Relaxed point defects in Ba2Cu2ZrS5 (C2/m)

Each is one defect in a periodic cell, named by the atoms that it adds and removes. Nearby atoms may have rearranged, and its site needn't be the most stable one. Unless it was free, the lattice is the bulk crystal's, which may come from another functional.

Ba in place of one S atom (Ba11Cu10S24Zr5, charge +4), loosely relaxed in r2SCAN:
50
Lattice="3.9883 -3.9549 -8.2647 -2.852 5.9324 -8.2374 6.8403 9.8873 -0.0273" pbc="T T T"
S 2.096 5.89 -14.064
Cu 7.164 9.315 -14.148
Ba 4.273 8.007 -13.958
Ba 1.893 2.03 -13.055
S 6.005 6.007 -12.396
S -0.617 3.81 -12.282
S 6.247 10.157 -12.324
S 3.172 0.041 -10.753
S 3.312 7.918 -10.773
S 3.37 11.904 -10.773
S 3.169 3.859 -10.736
Cu 4.426 5.835 -10.715
Ba 7.562 7.963 -10.676
Cu 4.54 9.863 -10.724
Cu 4.475 1.942 -10.635
Ba 0.861 5.965 -10.639
Ba 0.516 2.035 -9.928
S 5.753 1.94 -8.75
S 5.712 5.881 -8.777
S 5.644 9.828 -8.669
S -1.287 4.181 -8.551
Zr 4.083 0.012 -8.317
Zr 4.073 3.938 -8.288
Zr 4.036 7.819 -8.318
Zr 3.869 11.848 -8.271
S 2.287 9.935 -7.877
S 9.068 4.014 -7.827
S 2.325 5.879 -7.846
S 9.119 7.859 -7.765
S 2.427 1.888 -7.677
Ba 0.722 8.055 -6.051
Cu 3.217 -1.325 -5.861
Ba 0.707 3.772 -5.917
Cu 3.5 5.929 -5.852
Cu 3.516 9.989 -5.889
S 4.832 11.879 -5.855
S 4.698 3.961 -5.786
Ba 7.12 5.925 -5.791
S 4.646 7.911 -5.807
Ba 7.115 9.817 -5.809
Cu 3.652 1.873 -5.748
S 1.808 5.928 -4.242
S 2.038 1.856 -4.102
S 6.066 9.888 -2.726
Ba 3.691 3.984 -2.596
Ba 3.573 7.83 -2.569
Cu 0.466 2.03 -2.475
Cu 7.395 7.987 -2.494
S 1.604 1.848 -0.445
Zr 6.629 9.926 -0.425

Ba in place of one Cu atom (Ba11Cu9S25Zr5, charge +1), loosely relaxed in r2SCAN:
50
Lattice="3.9883 -3.9549 -8.2647 -2.852 5.9324 -8.2374 6.8403 9.8873 -0.0273" pbc="T T T"
S 6.284 9.889 -16.007
Ba 4.373 7.899 -14.103
Cu 7.57 9.916 -14.07
S 2.037 1.942 -13.997
Cu 0.775 3.889 -13.967
S 1.904 5.922 -13.905
S 5.911 5.794 -12.444
S 6.002 9.875 -12.394
S -0.829 4.004 -12.318
Ba 3.897 1.824 -11.494
Cu 4.458 5.984 -10.659
Ba 0.644 6.095 -10.687
Ba 7.385 7.749 -10.718
S 3.297 7.961 -10.746
Cu 4.486 9.91 -10.654
S 3.278 11.874 -10.714
Ba 0.514 1.987 -10.532
S 2.978 4.277 -10.516
S 2.842 -0.43 -10.299
S 5.602 1.923 -8.845
S -1.164 3.976 -8.709
S 5.745 5.902 -8.726
S 5.724 9.915 -8.694
Zr 10.788 5.92 -8.267
Zr 4.043 7.953 -8.278
Zr 4.067 4.004 -8.231
Zr 3.996 11.888 -8.215
Zr 3.975 -0.107 -8.081
S 2.351 1.96 -7.801
S 2.343 6.026 -7.839
S 2.322 9.919 -7.806
S 9.146 7.784 -7.635
Ba 0.55 3.925 -6.187
Ba 0.49 7.965 -6.079
Cu 3.752 5.976 -6.048
Cu 3.516 1.954 -5.808
S 4.805 3.917 -5.814
Ba 7.226 5.951 -5.763
S 4.835 7.985 -5.845
Cu 3.543 9.94 -5.827
Ba 7.23 9.915 -5.788
S 4.78 11.895 -5.773
S 2.358 5.945 -4.359
S 1.883 2.174 -4.136
Ba 3.729 3.985 -2.461
Cu 0.429 1.906 -2.376
Ba 3.682 7.894 -2.438
Cu 7.292 7.907 -2.425
S 6.078 9.85 -2.45
S 1.692 1.986 -0.457

Ba in place of one Zr atom (Ba11Cu10S25Zr4, charge -2), relaxed in r2SCAN:
50
Lattice="3.9883 -3.9549 -8.2647 -2.852 5.9324 -8.2374 6.8403 9.8873 -0.0273" pbc="T T T"
S 6.13 9.541 -15.97
Ba 4.307 3.952 -14.073
Cu 0.718 4.016 -14.026
S 1.887 5.98 -14.007
Ba 4.325 7.884 -14.032
Cu 7.535 9.847 -14.021
S 1.925 1.976 -13.669
S 5.979 5.91 -12.388
S 5.934 9.866 -12.373
S 3.254 0.037 -10.748
Ba 0.795 1.932 -10.715
Cu 4.481 1.991 -10.659
S 3.234 3.97 -10.729
Ba 0.735 5.929 -10.681
Cu 4.451 5.924 -10.662
S 3.203 7.872 -10.737
Ba 7.655 7.907 -10.748
Cu 4.43 9.823 -10.642
S -1.014 3.596 -8.778
S 5.711 2.074 -8.726
S 5.723 5.939 -8.737
S 5.686 9.789 -8.726
Zr 3.991 0.043 -8.27
Zr 3.986 3.959 -8.27
Zr 3.985 7.906 -8.263
Zr 3.98 11.822 -8.263
S 2.287 2.075 -7.805
S 2.248 5.925 -7.796
S 8.988 8.268 -7.753
S 2.26 9.79 -7.807
Cu 3.545 2.041 -5.888
Cu 3.521 5.942 -5.871
Ba 7.237 5.935 -5.852
Cu 3.491 9.871 -5.875
Ba 0.317 3.956 -5.784
S 4.769 3.994 -5.797
S 4.738 7.895 -5.805
Ba 7.177 9.934 -5.817
S 4.716 11.828 -5.786
S 2.038 1.999 -4.159
S 8.832 7.91 -4.162
S 1.992 5.955 -4.146
S 6.047 9.885 -2.864
Cu 0.432 2.015 -2.515
Ba 3.646 3.982 -2.501
S 6.084 5.882 -2.526
Cu 7.26 7.841 -2.502
Ba 3.664 7.909 -2.462
S 1.84 2.324 -0.566
Ba 6.838 9.887 -0.029

Ba in place of one Zr atom (Ba11Cu10S25Zr4, charge -1, atomic moments summing to 0.9 μB), loosely relaxed in r2SCAN:
50
Lattice="3.9883 -3.9549 -8.2647 -2.852 5.9324 -8.2374 6.8403 9.8873 -0.0273" pbc="T T T"
S 6.135 9.545 -15.964
Ba 4.323 3.962 -14.081
Cu 0.731 4.012 -13.97
S 1.896 5.973 -14.019
Ba 4.325 7.869 -14.04
Cu 7.534 9.844 -13.998
S 1.911 1.977 -13.653
S 5.973 5.913 -12.381
S 5.937 9.873 -12.369
S 3.258 0.032 -10.759
Ba 0.802 1.949 -10.685
Cu 4.485 1.997 -10.685
S 3.238 3.969 -10.731
Ba 0.744 5.915 -10.664
Cu 4.445 5.926 -10.668
S 3.208 7.879 -10.739
Ba 7.653 7.892 -10.737
Cu 4.424 9.838 -10.666
S -1.035 3.598 -8.78
S 5.704 2.072 -8.731
S 5.718 5.936 -8.736
S 5.679 9.794 -8.733
Zr 3.996 0.046 -8.275
Zr 3.989 3.958 -8.276
Zr 3.983 7.906 -8.258
Zr 3.976 11.818 -8.257
S 2.294 2.07 -7.8
S 2.253 5.928 -7.795
S 9.006 8.266 -7.752
S 2.267 9.792 -7.804
Cu 3.549 2.027 -5.867
Cu 3.53 5.939 -5.864
Ba 7.227 5.951 -5.87
Cu 3.486 9.866 -5.852
Ba 0.317 3.964 -5.795
S 4.766 3.985 -5.794
S 4.735 7.897 -5.802
Ba 7.17 9.919 -5.846
S 4.713 11.831 -5.774
S 2.034 1.991 -4.164
S 2 5.95 -4.153
S 8.832 7.909 -4.161
S 6.06 9.886 -2.879
Cu 7.242 7.852 -2.56
Cu 0.435 2.019 -2.535
Ba 3.647 3.988 -2.493
S 6.075 5.891 -2.514
Ba 3.649 7.91 -2.451
S 1.835 2.318 -0.569
Ba 6.838 9.887 -0.029

Cu in place of one S atom (Ba10Cu11S24Zr5, charge +1), relaxed in r2SCAN:
50
Lattice="3.9883 -3.9549 -8.2647 -2.852 5.9324 -8.2374 6.8403 9.8873 -0.0273" pbc="T T T"
S 6.273 9.883 -16.102
Cu 7.486 9.894 -14.154
Cu 0.715 3.953 -14.133
Ba 4.351 3.955 -14.051
S 1.848 1.983 -14.012
S 1.837 5.926 -13.982
Ba 4.346 7.922 -14.032
S 5.994 5.94 -12.4
S 6.001 9.954 -12.404
S 3.253 -0.02 -10.708
Ba 0.841 1.948 -10.661
Cu 4.474 1.944 -10.65
S 3.257 3.937 -10.73
Cu 4.457 5.912 -10.678
S 3.262 7.906 -10.748
Ba 7.62 7.912 -10.741
Cu 4.48 9.869 -10.682
Ba 0.836 5.945 -10.643
S 5.701 1.959 -8.704
S -1.127 3.968 -8.749
S 5.697 5.924 -8.739
S 5.701 9.876 -8.74
Zr 4.007 0.026 -8.259
Zr 3.986 3.958 -8.259
Zr 3.997 7.906 -8.275
Zr 3.975 11.837 -8.275
S 2.277 1.987 -7.795
S 2.289 5.939 -7.796
S 9.109 7.893 -7.786
S 2.279 9.902 -7.829
Cu 3.497 1.995 -5.852
Ba 7.148 5.91 -5.888
Cu 3.522 5.952 -5.853
Cu 3.508 9.92 -5.881
Ba 7.14 9.908 -5.874
Ba 0.364 3.964 -5.793
S 4.716 3.957 -5.786
S 4.724 7.926 -5.804
S 4.729 11.883 -5.827
Cu 1.996 -1.979 -4.134
S 1.978 1.907 -4.131
S 1.985 5.924 -4.133
Ba 3.635 3.952 -2.502
S 6.146 5.939 -2.548
Ba 3.631 7.892 -2.483
S 6.127 9.88 -2.523
Cu 0.492 1.966 -2.383
Cu 7.264 7.913 -2.398
S 1.709 1.98 -0.436
Zr 0.003 0 -0.003

Cu in place of one S atom (Ba10Cu11S24Zr5, charge +3), loosely relaxed in r2SCAN:
50
Lattice="3.9883 -3.9549 -8.2647 -2.852 5.9324 -8.2374 6.8403 9.8873 -0.0273" pbc="T T T"
Cu 7.41 9.565 -14.217
Ba 4.458 4.004 -14.054
Ba 4.353 7.951 -14.067
S 2.009 5.964 -14.04
Cu 7.053 11.898 -13.291
S -0.644 3.862 -12.37
S 6.008 5.988 -12.42
S 6.2 10.05 -12.408
S 3.261 3.924 -10.752
S 3.36 7.94 -10.798
S 3.336 11.882 -10.8
S 3.266 0.001 -10.729
Cu 4.481 1.963 -10.667
Cu 4.484 5.888 -10.693
Ba 0.898 5.971 -10.716
Ba 7.642 7.911 -10.731
Cu 4.529 9.926 -10.706
Ba 0.834 1.998 -10.238
S 5.716 5.911 -8.756
S 5.744 1.968 -8.741
S 5.718 9.864 -8.737
S -1.176 4.053 -8.645
S -1.164 7.802 -8.641
Zr 4.074 0.028 -8.299
Zr 4.036 3.95 -8.293
Zr 3.992 7.861 -8.295
Zr 3.973 11.804 -8.29
S 9.145 3.983 -7.879
S 2.287 9.908 -7.854
S 2.292 5.931 -7.835
S 9.164 7.837 -7.84
S 2.376 1.94 -7.692
Cu 3.433 -1.617 -5.946
Cu 3.5 5.971 -5.882
Ba 6.98 5.957 -5.882
Ba 7.214 9.847 -5.892
Cu 3.513 9.953 -5.9
Cu 3.592 1.968 -5.766
Ba 0.452 3.91 -5.763
S 4.71 3.968 -5.791
S 4.686 7.949 -5.819
S 4.826 11.834 -5.845
S 1.994 1.909 -4.132
S 1.992 5.913 -4.147
S 6.169 9.861 -2.666
Ba 3.694 3.951 -2.534
Ba 3.615 7.888 -2.528
Cu 7.421 7.882 -2.486
Cu 0.538 2.003 -2.397
Zr 6.767 9.875 -0.35

Cu in place of one S atom (Ba10Cu11S24Zr5, charge +2, atomic moments summing to 0.5 μB), loosely relaxed in r2SCAN:
50
Lattice="3.9883 -3.9549 -8.2647 -2.852 5.9324 -8.2374 6.8403 9.8873 -0.0273" pbc="T T T"
Cu 7.464 9.601 -14.273
Ba 4.37 7.96 -14.063
Ba 4.389 3.979 -14.031
S 1.985 5.986 -14.038
Cu 7.314 11.877 -13.454
S 6.206 10.077 -12.451
S -0.647 3.805 -12.389
S 5.986 5.967 -12.419
S 3.341 7.937 -10.793
Ba 7.645 7.923 -10.774
S 3.337 11.868 -10.796
S 3.266 0.011 -10.731
Cu 4.484 1.972 -10.667
S 3.251 3.929 -10.738
Cu 4.47 5.894 -10.678
Ba 0.865 5.954 -10.734
Cu 4.564 9.902 -10.745
Ba 0.813 1.989 -10.29
S 5.717 5.917 -8.752
S 5.733 1.981 -8.732
S 5.714 9.858 -8.742
S -1.168 4.039 -8.64
S -1.161 7.831 -8.637
Zr 4.038 0.036 -8.282
Zr 4.027 3.961 -8.277
Zr 3.997 7.875 -8.292
Zr 3.961 11.805 -8.295
S 9.112 3.938 -7.905
S 9.123 7.914 -7.869
S 2.283 5.941 -7.83
S 2.278 9.893 -7.843
S 2.347 1.972 -7.696
Cu 3.472 -1.667 -5.974
Cu 3.503 5.964 -5.883
Ba 7.062 5.951 -5.877
Ba 7.226 9.842 -5.858
Cu 3.507 9.893 -5.891
Cu 3.574 1.995 -5.771
S 4.726 3.98 -5.786
S 4.714 7.927 -5.816
S 4.803 11.799 -5.845
Ba 0.365 3.941 -5.735
S 1.973 1.94 -4.124
S 1.998 5.919 -4.145
S 6.15 9.859 -2.578
Ba 3.686 3.959 -2.517
Ba 3.633 7.889 -2.527
Cu 7.42 7.897 -2.466
Cu 0.51 1.979 -2.371
Zr 6.778 9.887 -0.202

Cu in place of one Ba atom (Ba9Cu11S25Zr5, charge -1), loosely relaxed in r2SCAN:
50
Lattice="3.9883 -3.9549 -8.2647 -2.852 5.9324 -8.2374 6.8403 9.8873 -0.0273" pbc="T T T"
S 6.261 9.908 -16.038
S 1.962 1.993 -14.064
Cu 0.677 4.033 -14.106
Cu 7.538 9.841 -14.13
Ba 4.397 3.992 -14
S 1.911 5.943 -14.025
Ba 4.352 7.931 -14.033
Cu 7.108 11.874 -12.586
S 5.94 9.982 -12.369
S 5.924 13.761 -12.386
S 6.037 6.035 -12.35
S 3.314 0.02 -10.731
S 3.287 3.904 -10.734
Ba 0.809 5.705 -10.685
Cu 4.458 5.891 -10.671
S 3.218 7.878 -10.725
Ba 7.649 8.137 -10.689
Cu 4.514 1.961 -10.63
Cu 4.419 9.889 -10.62
S 5.734 1.981 -8.687
S -1.183 3.962 -8.672
S 5.678 5.954 -8.723
S -1.119 7.88 -8.675
S 5.639 9.862 -8.69
Zr 3.983 0.025 -8.297
Zr 3.954 3.918 -8.298
Zr 3.975 7.918 -8.263
Zr 4.01 11.877 -8.283
S 2.282 1.963 -7.837
S 2.264 5.91 -7.79
S 9.125 7.923 -7.822
S 2.259 9.899 -7.778
Cu 3.49 1.977 -5.895
Cu 3.523 5.944 -5.86
Ba 7.081 5.943 -5.896
Cu 3.524 9.918 -5.851
Ba 7.215 9.851 -5.862
Ba 0.414 3.943 -5.769
S 4.715 3.945 -5.789
S 4.711 7.927 -5.779
S 4.769 11.868 -5.786
S 2.03 1.875 -4.107
S 2.034 5.929 -4.106
S 6.046 5.934 -2.474
S 6.071 9.908 -2.5
Cu 0.493 1.971 -2.383
Ba 3.616 3.902 -2.441
Cu 7.279 7.895 -2.393
Ba 3.611 7.957 -2.429
Zr 0.026 0.004 -0.046

Cu in place of one Zr atom (Ba10Cu11S25Zr4, charge -3), loosely relaxed in r2SCAN:
50
Lattice="3.9883 -3.9549 -8.2647 -2.852 5.9324 -8.2374 6.8403 9.8873 -0.0273" pbc="T T T"
S 6.154 9.521 -16.034
S 1.756 1.98 -14.323
Cu 7.53 9.798 -14.158
Ba 4.233 3.944 -14.084
Cu 0.651 4.049 -14.137
Ba 4.344 7.873 -14.062
S 5.994 5.886 -12.391
S 5.987 9.844 -12.408
S 3.232 0.066 -10.788
S 3.262 11.803 -10.77
Ba 0.762 1.964 -10.735
Cu 4.418 2.07 -10.688
S 3.139 4.002 -10.743
Cu 4.438 5.899 -10.687
S 3.175 7.852 -10.732
Ba 7.713 7.872 -10.729
Cu 4.435 9.788 -10.685
Ba 0.526 5.926 -10.493
S 5.686 2.097 -8.76
S 5.708 5.92 -8.765
S 5.704 9.768 -8.757
S -1.004 3.588 -8.727
Cu 3.965 -3.899 -8.262
Zr 3.974 -0.006 -8.257
Zr 3.971 3.942 -8.264
Zr 4.003 7.921 -8.27
Zr 3.998 11.875 -8.277
S 2.271 2.094 -7.776
S 2.265 5.942 -7.769
S 8.976 8.273 -7.804
S 2.285 9.764 -7.773
Ba 7.449 5.918 -6.039
S 4.713 0.061 -5.764
Cu 3.54 2.077 -5.846
Ba 0.258 3.983 -5.811
S 4.8 4.011 -5.804
Cu 3.533 5.96 -5.847
S 4.833 7.858 -5.789
Cu 3.554 9.79 -5.844
Ba 7.206 9.914 -5.795
S 4.74 11.794 -5.746
S 8.833 7.908 -4.162
S 1.987 2.018 -4.126
S 1.978 5.974 -4.143
Ba 3.632 4.004 -2.474
Cu 0.441 2.061 -2.379
Cu 7.325 7.815 -2.391
Ba 3.741 7.91 -2.445
S 6.212 9.881 -2.21
S 1.813 2.333 -0.499

Cu in place of one Zr atom (Ba10Cu11S25Zr4, charge -2, atomic moments summing to 0.9 μB), loosely relaxed in r2SCAN:
50
Lattice="3.9883 -3.9549 -8.2647 -2.852 5.9324 -8.2374 6.8403 9.8873 -0.0273" pbc="T T T"
S 6.134 9.49 -16.033
S 1.741 1.973 -14.365
Cu 7.509 9.85 -14.196
Ba 4.258 3.925 -14.056
Cu 0.668 3.984 -14.072
Ba 4.338 7.837 -14.055
S 5.996 5.864 -12.388
S 5.998 9.821 -12.418
S 3.23 0.024 -10.77
S 3.293 11.802 -10.784
Ba 0.762 1.934 -10.726
Cu 4.401 2.021 -10.687
S 3.146 3.975 -10.744
Cu 4.432 5.886 -10.687
S 3.191 7.841 -10.741
Ba 7.695 7.844 -10.742
Cu 4.445 9.788 -10.689
Ba 0.561 5.908 -10.507
S 5.672 2.07 -8.758
S 5.704 5.891 -8.766
S 5.713 9.748 -8.757
S -0.988 3.565 -8.735
Cu 3.983 -3.045 -8.269
Zr 3.97 0.033 -8.261
Zr 3.968 3.948 -8.27
Zr 4.004 7.907 -8.267
Zr 3.997 11.864 -8.269
S 2.268 2.069 -7.775
S 2.265 5.927 -7.766
S 8.982 8.227 -7.805
S 2.286 9.748 -7.781
Ba 7.399 5.898 -6.018
Cu 3.552 9.798 -5.85
S 4.69 0.032 -5.761
Cu 3.539 2.043 -5.849
Ba 0.261 3.976 -5.818
S 4.781 3.987 -5.795
Cu 3.529 5.944 -5.843
S 4.819 7.852 -5.789
Ba 7.188 9.889 -5.809
S 4.726 11.805 -5.752
S 8.818 7.888 -4.161
S 1.986 1.992 -4.127
S 1.975 5.942 -4.131
Ba 3.657 3.978 -2.49
Cu 0.455 2.009 -2.42
Ba 3.738 7.889 -2.449
Cu 7.33 7.857 -2.367
S 6.247 9.866 -2.164
S 1.824 2.322 -0.487

Zr in place of one S atom (Ba10Cu10S24Zr6, charge +2), loosely relaxed in r2SCAN:
50
Lattice="3.9883 -3.9549 -8.2647 -2.852 5.9324 -8.2374 6.8403 9.8873 -0.0273" pbc="T T T"
Zr 1.159 1.985 -16.476
S 6.28 9.922 -16.065
Cu 0.647 3.963 -14.1
Ba 4.384 3.98 -14.076
Ba 4.413 7.877 -14.079
Cu 7.486 9.931 -14.113
S 1.869 2.008 -13.996
S 1.895 5.891 -13.963
S 6.038 5.929 -12.37
S 5.926 9.87 -12.394
Ba 0.427 5.884 -11.11
Cu 4.386 5.936 -10.966
Ba 0.777 1.976 -10.756
S 3.286 0.023 -10.685
Cu 4.516 2.018 -10.66
Ba 7.666 7.94 -10.74
S 3.265 11.833 -10.669
Cu 4.504 9.841 -10.616
S 3.187 3.992 -10.457
S 3.193 7.87 -10.47
Zr 2.696 5.944 -8.895
S 5.846 1.802 -8.746
S -1.051 4.026 -8.724
S -1.035 7.844 -8.692
S 5.863 10.062 -8.741
S 5.279 5.915 -8.647
Zr 4.008 -0.119 -8.238
Zr 4.044 11.991 -8.236
Zr 4.2 3.555 -7.992
Zr 4.215 8.281 -8.005
S 9.132 7.879 -7.843
S 2.339 9.974 -7.754
S 2.34 1.867 -7.744
Cu 3.179 5.948 -6.24
Ba 7.116 5.865 -5.905
Cu 3.514 1.92 -5.752
Ba 0.312 4.047 -5.787
Cu 3.571 9.947 -5.795
Ba 7.139 9.917 -5.824
S 4.731 11.934 -5.747
S 4.715 3.892 -5.615
S 4.709 7.924 -5.629
S 8.683 7.78 -4.275
S 1.869 2.091 -4.173
S 1.999 5.985 -4.152
Ba 3.622 3.97 -2.479
S 6.143 9.877 -2.472
Cu 7.319 7.843 -2.411
Ba 3.655 7.877 -2.435
Cu 0.477 1.997 -2.334

Zr in place of one S atom (Ba10Cu10S24Zr6, charge +4), loosely relaxed in r2SCAN:
50
Lattice="3.9883 -3.9549 -8.2647 -2.852 5.9324 -8.2374 6.8403 9.8873 -0.0273" pbc="T T T"
Cu 0.928 3.82 -14.365
S 1.96 5.89 -14.166
Cu 7.401 9.567 -14.209
Ba 4.318 7.906 -14.068
S 5.986 5.935 -12.484
Zr 1.464 2.221 -12.411
S -0.443 3.77 -12.298
S 6.473 10.319 -12.347
S 3.007 0.146 -10.894
S 3.005 3.804 -10.95
S 3.362 7.922 -10.857
Cu 4.361 1.963 -10.82
Cu 4.422 5.82 -10.819
Ba 7.572 7.904 -10.754
S 3.483 11.925 -10.806
Ba 0.833 6.024 -10.682
Cu 4.569 9.889 -10.727
Ba 0.344 2.021 -9.611
S 5.65 1.985 -8.881
S 5.653 5.816 -8.858
S 5.602 9.694 -8.674
S -1.271 4.257 -8.513
Zr 10.724 6.1 -8.502
Zr 4.005 0.078 -8.347
Zr 4 7.747 -8.333
Zr 4.019 3.916 -8.249
Zr 3.732 11.813 -8.241
S 2.266 5.835 -7.884
S 2.209 9.878 -7.893
S 9.052 3.971 -7.84
S 9.075 8.007 -7.847
S 2.388 1.976 -7.624
Ba 0.488 7.929 -6.003
Cu 3.507 9.847 -5.965
Cu 3.497 5.894 -5.947
Ba 7.205 5.947 -5.893
S 4.708 7.85 -5.87
S 4.78 11.779 -5.933
Cu 3.638 1.934 -5.757
Ba 0.453 3.907 -5.768
S 4.768 3.965 -5.848
Ba 7.229 9.786 -5.76
S 1.973 5.942 -4.218
S 2.001 1.949 -4.141
Ba 3.719 4.01 -2.608
Ba 3.645 7.873 -2.593
S 6.104 9.92 -2.625
Cu 0.409 2.105 -2.502
Cu 7.418 8.027 -2.381
S 1.623 2.041 -0.572

Zr in place of one S atom (Ba10Cu10S24Zr6, charge +6), loosely relaxed in r2SCAN:
50
Lattice="3.9883 -3.9549 -8.2647 -2.852 5.9324 -8.2374 6.8403 9.8873 -0.0273" pbc="T T T"
Ba 4.453 7.893 -14.362
Ba 4.302 4.018 -14.151
Cu 7.441 9.98 -14.222
S 1.769 2.095 -14.136
S 5.861 6.011 -12.465
S 5.822 9.752 -12.536
Ba 0.738 1.873 -11.215
Ba 0.684 6.191 -11.121
Ba 7.627 7.941 -10.835
S 3.242 0.086 -10.688
Cu 4.452 2.041 -10.703
Cu 4.691 5.465 -10.72
Cu 4.741 10.367 -10.718
S 3.085 3.967 -10.541
S 5.747 2.021 -8.823
S -1.012 3.997 -8.798
S 5.69 6.057 -8.809
S 5.726 9.866 -8.789
Zr 1.428 4.05 -8.703
Zr 10.726 6.073 -8.374
Zr 4.103 -0.11 -8.316
Zr 3.972 11.845 -8.311
Zr 4.443 3.984 -8.109
S 9.174 4.013 -7.966
Zr 4.183 8.047 -7.987
S 2.363 9.807 -7.952
S 9.123 8.002 -7.934
S 2.341 2.124 -7.697
S 2.389 6.027 -7.731
Cu 3.478 -1.814 -5.958
Ba 7.301 6.02 -5.914
Cu 3.427 9.937 -5.877
Ba 7.182 10.041 -5.875
S 4.614 11.92 -5.851
S 4.734 0.11 -5.849
Cu 3.635 2.129 -5.801
S 4.851 4.047 -5.69
Cu 3.579 5.979 -5.736
S 4.741 8.005 -5.692
Ba 0.061 4.121 -5.43
S 1.985 -1.839 -4.233
S 1.984 2.234 -4.236
S 1.98 6.119 -4.137
Ba 3.635 4.148 -2.552
S 6.199 10 -2.588
Cu 0.535 2.099 -2.458
S 6.158 6.075 -2.546
Ba 3.763 8.034 -2.539
Cu 7.355 8.033 -2.515
S 1.763 2.028 -0.531

Zr in place of one S atom (Ba10Cu10S24Zr6, charge +3, atomic moments summing to 0.7 μB), loosely relaxed in r2SCAN:
50
Lattice="3.9883 -3.9549 -8.2647 -2.852 5.9324 -8.2374 6.8403 9.8873 -0.0273" pbc="T T T"
Zr 1.158 1.99 -16.479
S 6.27 9.924 -16.065
Cu 0.632 3.959 -14.104
Ba 4.373 3.987 -14.086
Ba 4.434 7.858 -14.077
Cu 7.48 9.93 -14.112
S 1.857 2.01 -13.997
S 1.885 5.887 -13.966
S 6.036 5.919 -12.371
S 5.927 9.859 -12.386
Ba 0.384 5.9 -11.124
Cu 4.393 5.941 -10.97
Ba 0.775 1.978 -10.759
Ba 7.698 7.929 -10.775
S 3.29 0.028 -10.684
Cu 4.52 2.013 -10.681
S 3.269 11.832 -10.665
Cu 4.5 9.846 -10.623
S 3.204 3.992 -10.437
S 3.194 7.86 -10.436
Zr 2.714 5.922 -8.908
S 5.833 1.81 -8.742
S -1.047 4.033 -8.725
S -1.039 7.851 -8.695
S 5.848 10.052 -8.732
S 5.272 5.919 -8.64
Zr 3.993 -0.158 -8.238
Zr 4.038 12.035 -8.234
Zr 4.212 3.508 -7.963
Zr 4.226 8.332 -7.987
S 9.116 7.877 -7.847
S 2.346 9.974 -7.751
S 2.344 1.868 -7.747
Cu 3.16 5.928 -6.255
Ba 7.126 5.864 -5.893
Ba 0.293 4.044 -5.774
Cu 3.569 9.94 -5.781
Ba 7.152 9.934 -5.806
S 4.725 11.934 -5.754
Cu 3.508 1.916 -5.746
S 4.725 3.876 -5.612
S 4.716 7.929 -5.637
S 8.683 7.774 -4.274
S 1.869 2.114 -4.176
S 2.009 5.995 -4.162
Ba 3.621 3.97 -2.483
Ba 3.681 7.895 -2.453
S 6.16 9.879 -2.48
Cu 7.32 7.84 -2.412
Cu 0.48 2.005 -2.34

Zr in place of one S atom (Ba10Cu10S24Zr6, charge +5, atomic moments summing to 0.7 μB), loosely relaxed in r2SCAN:
50
Lattice="3.9883 -3.9549 -8.2647 -2.852 5.9324 -8.2374 6.8403 9.8873 -0.0273" pbc="T T T"
Ba 4.434 7.911 -14.375
Ba 4.306 4.02 -14.165
Cu 7.447 9.98 -14.204
S 1.776 2.096 -14.115
S 5.855 6.021 -12.475
S 5.818 9.75 -12.529
Ba 0.728 1.857 -11.193
Ba 0.657 6.184 -11.094
Ba 7.629 7.938 -10.825
S 3.235 0.078 -10.703
Cu 4.464 2.016 -10.714
Cu 4.674 5.494 -10.723
Cu 4.727 10.361 -10.713
S 3.088 3.966 -10.591
S 5.749 2.028 -8.829
S -0.985 4.021 -8.753
S 5.729 6.077 -8.833
S 5.733 9.873 -8.79
Zr 1.516 4.013 -8.704
Zr 3.905 -3.81 -8.337
Zr 4.094 -0.044 -8.311
Zr 4.008 11.849 -8.31
Zr 4.366 4.035 -8.099
S 9.188 4.021 -7.953
Zr 4.173 8.016 -7.986
S 2.376 9.837 -7.954
S 9.132 7.996 -7.928
S 2.381 6.108 -7.79
S 2.327 1.997 -7.728
Cu 3.481 -1.818 -5.956
Ba 7.291 6.001 -5.929
Cu 3.434 9.937 -5.884
Ba 7.188 10.03 -5.88
S 4.745 0.103 -5.828
Cu 3.613 2.11 -5.82
Cu 3.555 5.994 -5.782
S 4.627 11.915 -5.839
S 4.824 4.047 -5.678
S 4.745 8.004 -5.691
Ba 0.07 4.112 -5.445
S 1.978 -1.858 -4.229
S 1.973 2.222 -4.231
S 1.981 6.122 -4.15
S 6.199 9.986 -2.572
Ba 3.614 4.138 -2.549
S 6.156 6.08 -2.534
Ba 3.743 8.038 -2.517
Cu 7.386 8.024 -2.48
Cu 0.526 2.094 -2.445
S 1.764 2.049 -0.528

Zr in place of one Ba atom (Ba9Cu10S25Zr6, charge +2), loosely relaxed in r2SCAN:
50
Lattice="3.9883 -3.9549 -8.2647 -2.852 5.9324 -8.2374 6.8403 9.8873 -0.0273" pbc="T T T"
S 6.265 9.928 -15.999
S 2.024 1.998 -14.088
Ba 4.459 4.027 -14.118
S 1.901 5.956 -14.057
Cu 7.542 9.917 -14.088
Cu 0.697 3.967 -14.029
Ba 4.395 7.947 -14.023
S 6.006 5.984 -12.371
S 6.323 10.169 -12.179
S -0.521 3.679 -12.123
Zr 1.321 1.98 -11.773
S 3.009 0.105 -10.785
S 3.063 3.828 -10.819
S 3.331 7.931 -10.779
Cu 4.357 1.935 -10.705
Cu 4.398 5.839 -10.72
Cu 4.534 9.943 -10.654
Ba 0.807 5.931 -10.596
Ba 7.562 7.917 -10.565
S 5.629 1.962 -8.766
S -1.209 4.032 -8.669
S 5.624 5.856 -8.748
S 5.673 9.859 -8.668
Zr 3.99 7.916 -8.262
Zr 4.051 11.84 -8.269
Zr 3.941 0.071 -8.205
Zr 3.943 3.926 -8.212
S 2.239 1.973 -7.825
S 2.269 5.93 -7.792
S 2.28 9.909 -7.825
S 9.111 7.883 -7.727
Cu 3.476 1.979 -5.892
Cu 3.513 5.935 -5.851
Cu 3.511 9.906 -5.87
Ba 0.44 3.889 -5.844
S 4.719 3.947 -5.804
Ba 7.171 5.937 -5.779
S 4.724 7.9 -5.797
Ba 7.195 9.846 -5.804
S 4.754 11.864 -5.813
S 1.995 1.906 -4.118
S 1.961 5.917 -4.135
S 6.069 9.861 -2.588
Cu 0.385 2.01 -2.489
Ba 3.652 3.942 -2.497
S 6.135 5.948 -2.529
Ba 3.586 7.887 -2.457
Cu 7.346 7.905 -2.428
S 1.591 2.017 -0.531
Zr 6.795 9.888 -0.224
